Relaxed structures: F-43m InSb(110) on Pnma GeSe(100)

3 cells of InSb(110) on 5 of GeSe(100), with [1-10] along [001]; the film is strained by −1.0% and −3.4% in the plane and +1.9% along its normal. The learned potential PET-MAD placed the film on the substrate, for up to three pairs of terminations. DFT then relaxed up to 6 Å on each side of the interface, with the rest of the substrate held and the rest of the film rigid, and the same atoms of each slab alone.

The interface (50 Ge, 30 In, 30 Sb and 50 Se atoms), relaxed in r2SCAN+rVV10:
160
Lattice="0 4.5711 0 -18.9272 0 0 0 0 64" pbc="T T F"
Ge -16.094 2.819 7.245
Ge -12.308 2.819 7.245
Ge -8.523 2.819 7.245
Ge -4.737 2.819 7.245
Ge -0.952 2.819 7.245
Se -17.984 4.536 7.457
Se -14.198 4.536 7.457
Se -10.413 4.536 7.457
Se -6.628 4.536 7.457
Se -2.842 4.536 7.457
Se -16.09 2.262 9.718
Se -12.305 2.262 9.718
Se -8.519 2.262 9.718
Se -4.734 2.262 9.718
Se -0.948 2.262 9.718
Ge -17.983 0.552 9.934
Ge -14.198 0.552 9.934
Ge -10.412 0.552 9.934
Ge -6.627 0.552 9.934
Ge -2.841 0.552 9.934
Ge -16.088 4.04 12.761
Ge -12.303 4.04 12.761
Ge -8.517 4.04 12.761
Ge -4.732 4.04 12.761
Ge -0.946 4.04 12.761
Se -17.981 2.337 13.029
Se -14.195 2.337 13.029
Se -10.41 2.337 13.029
Se -6.625 2.337 13.029
Se -2.839 2.337 13.029
Se -16.088 0.052 15.257
Se -12.303 0.052 15.257
Se -8.517 0.052 15.257
Se -4.732 0.052 15.257
Se -0.946 0.052 15.257
Ge -17.981 1.754 15.525
Ge -14.195 1.754 15.525
Ge -10.41 1.754 15.525
Ge -6.625 1.754 15.525
Ge -2.839 1.754 15.525
Ge -16.088 2.817 18.213
Ge -12.303 2.817 18.213
Ge -8.517 2.817 18.213
Ge -4.732 2.817 18.213
Ge -0.946 2.817 18.213
Se -17.981 4.519 18.481
Se -14.195 4.519 18.481
Se -10.41 4.519 18.481
Se -6.625 4.519 18.481
Se -2.839 4.519 18.481
Se -16.088 2.234 20.709
Se -12.303 2.234 20.709
Se -8.517 2.234 20.709
Se -4.732 2.234 20.709
Se -0.946 2.234 20.709
Ge -17.981 0.531 20.977
Ge -14.195 0.531 20.977
Ge -10.41 0.531 20.977
Ge -6.625 0.531 20.977
Ge -2.839 0.531 20.977
Ge -16.088 4.04 23.665
Ge -12.303 4.04 23.665
Ge -8.517 4.04 23.665
Ge -4.732 4.04 23.665
Ge -0.946 4.04 23.665
Se -17.981 2.337 23.933
Se -14.195 2.337 23.933
Se -10.41 2.337 23.933
Se -6.625 2.337 23.933
Se -2.839 2.337 23.933
Se -16.088 0.052 26.162
Se -12.303 0.052 26.162
Se -8.517 0.052 26.162
Se -4.732 0.052 26.162
Se -0.946 0.052 26.162
Ge -17.981 1.754 26.43
Ge -14.195 1.754 26.43
Ge -10.41 1.754 26.43
Ge -6.625 1.754 26.43
Ge -2.839 1.754 26.43
Ge -8.492 2.886 29.243
Ge -16.075 2.867 29.255
Ge -12.291 2.855 29.306
Ge -4.722 2.87 29.321
Ge -0.938 2.861 29.268
Se -14.178 0.005 29.388
Se -10.403 0.017 29.439
Se -2.832 0.011 29.379
Se -17.973 0.011 29.5
Se -6.601 0.029 29.487
Se -8.506 2.314 31.738
Se -16.065 2.293 31.763
Se -12.288 2.307 31.842
Se -0.949 2.304 31.778
Ge -14.175 0.545 31.909
Ge -10.385 0.581 31.919
Ge -2.822 0.562 31.882
Se -4.707 2.317 31.855
Ge -17.975 0.588 31.97
Ge -6.625 0.588 31.978
Sb -8.823 0.497 34.97
Sb -2.475 0.511 34.986
Sb -15.131 0.614 35.02
In -10.239 2.785 35.737
In -3.932 2.796 35.682
In -16.549 2.903 35.764
In -7.593 0.543 37.551
In -13.891 0.557 37.575
In -1.292 0.577 37.572
Sb -5.938 2.828 37.645
Sb -12.254 2.84 37.669
Sb -18.58 2.865 37.676
Sb -15.371 0.558 39.992
Sb -9.062 0.558 39.992
Sb -2.753 0.558 39.992
In -16.979 2.843 39.992
In -10.67 2.843 39.992
In -4.361 2.843 39.992
In -13.825 0.558 42.344
In -7.516 0.558 42.344
In -1.207 0.558 42.344
Sb -18.525 2.844 42.344
Sb -12.216 2.844 42.344
Sb -5.907 2.844 42.344
Sb -15.371 0.558 44.697
Sb -9.062 0.558 44.697
Sb -2.753 0.558 44.697
In -16.979 2.843 44.697
In -10.67 2.843 44.697
In -4.361 2.843 44.697
In -13.825 0.558 47.05
In -7.516 0.558 47.05
In -1.207 0.558 47.05
Sb -18.525 2.844 47.049
Sb -12.216 2.844 47.049
Sb -5.907 2.844 47.049
Sb -15.371 0.558 49.402
Sb -9.062 0.558 49.402
Sb -2.753 0.558 49.402
In -16.979 2.843 49.402
In -10.67 2.843 49.402
In -4.361 2.843 49.402
In -13.825 0.558 51.755
In -7.516 0.558 51.755
In -1.207 0.558 51.755
Sb -18.525 2.844 51.754
Sb -12.216 2.844 51.754
Sb -5.907 2.844 51.754
Sb -15.418 0.564 54.063
Sb -9.109 0.564 54.063
Sb -2.799 0.564 54.063
In -17.045 2.85 54.176
In -10.736 2.85 54.176
In -4.427 2.85 54.176
In -13.35 0.562 55.923
In -7.04 0.562 55.923
In -0.732 0.562 55.923
Sb -18.288 2.848 56.743
Sb -11.979 2.848 56.743
Sb -5.67 2.848 56.743

The strained slab of F-43m InSb(110) alone (30 In and 30 Sb atoms), relaxed in r2SCAN+rVV10:
60
Lattice="0 4.5711 0 -18.9272 0 0 0 0 35.84" pbc="T T F"
Sb -15.12 0.56 7.028
Sb -8.811 0.561 7.028
Sb -2.502 0.56 7.028
In -16.497 2.846 7.864
In -10.189 2.846 7.863
In -3.88 2.845 7.862
In -13.896 0.559 9.598
In -7.587 0.56 9.598
In -1.278 0.559 9.598
Sb -18.567 2.845 9.731
Sb -12.257 2.845 9.731
Sb -5.949 2.845 9.731
Sb -15.358 0.555 12.038
Sb -9.049 0.555 12.038
Sb -2.74 0.555 12.038
In -16.967 2.84 12.038
In -10.658 2.84 12.038
In -4.349 2.84 12.038
In -13.812 0.555 14.391
In -7.503 0.555 14.391
In -1.194 0.555 14.391
Sb -18.513 2.841 14.391
Sb -12.204 2.841 14.391
Sb -5.895 2.841 14.391
Sb -15.358 0.555 16.743
Sb -9.049 0.555 16.743
Sb -2.74 0.555 16.743
In -16.967 2.84 16.743
In -10.658 2.84 16.743
In -4.349 2.84 16.743
In -13.812 0.555 19.096
In -7.503 0.555 19.096
In -1.194 0.555 19.096
Sb -18.513 2.841 19.096
Sb -12.204 2.841 19.096
Sb -5.895 2.841 19.096
Sb -15.358 0.555 21.448
Sb -9.049 0.555 21.448
Sb -2.74 0.555 21.448
In -16.967 2.84 21.449
In -10.658 2.84 21.449
In -4.349 2.84 21.449
In -13.812 0.555 23.801
In -7.503 0.555 23.801
In -1.194 0.555 23.801
Sb -18.513 2.841 23.801
Sb -12.204 2.841 23.801
Sb -5.895 2.841 23.801
Sb -15.405 0.561 26.11
Sb -9.096 0.561 26.11
Sb -2.787 0.561 26.11
In -17.033 2.847 26.223
In -10.724 2.847 26.223
In -4.415 2.847 26.223
In -13.337 0.559 27.969
In -7.028 0.559 27.969
In -0.719 0.559 27.969
Sb -18.276 2.845 28.79
Sb -11.966 2.845 28.79
Sb -5.657 2.845 28.79
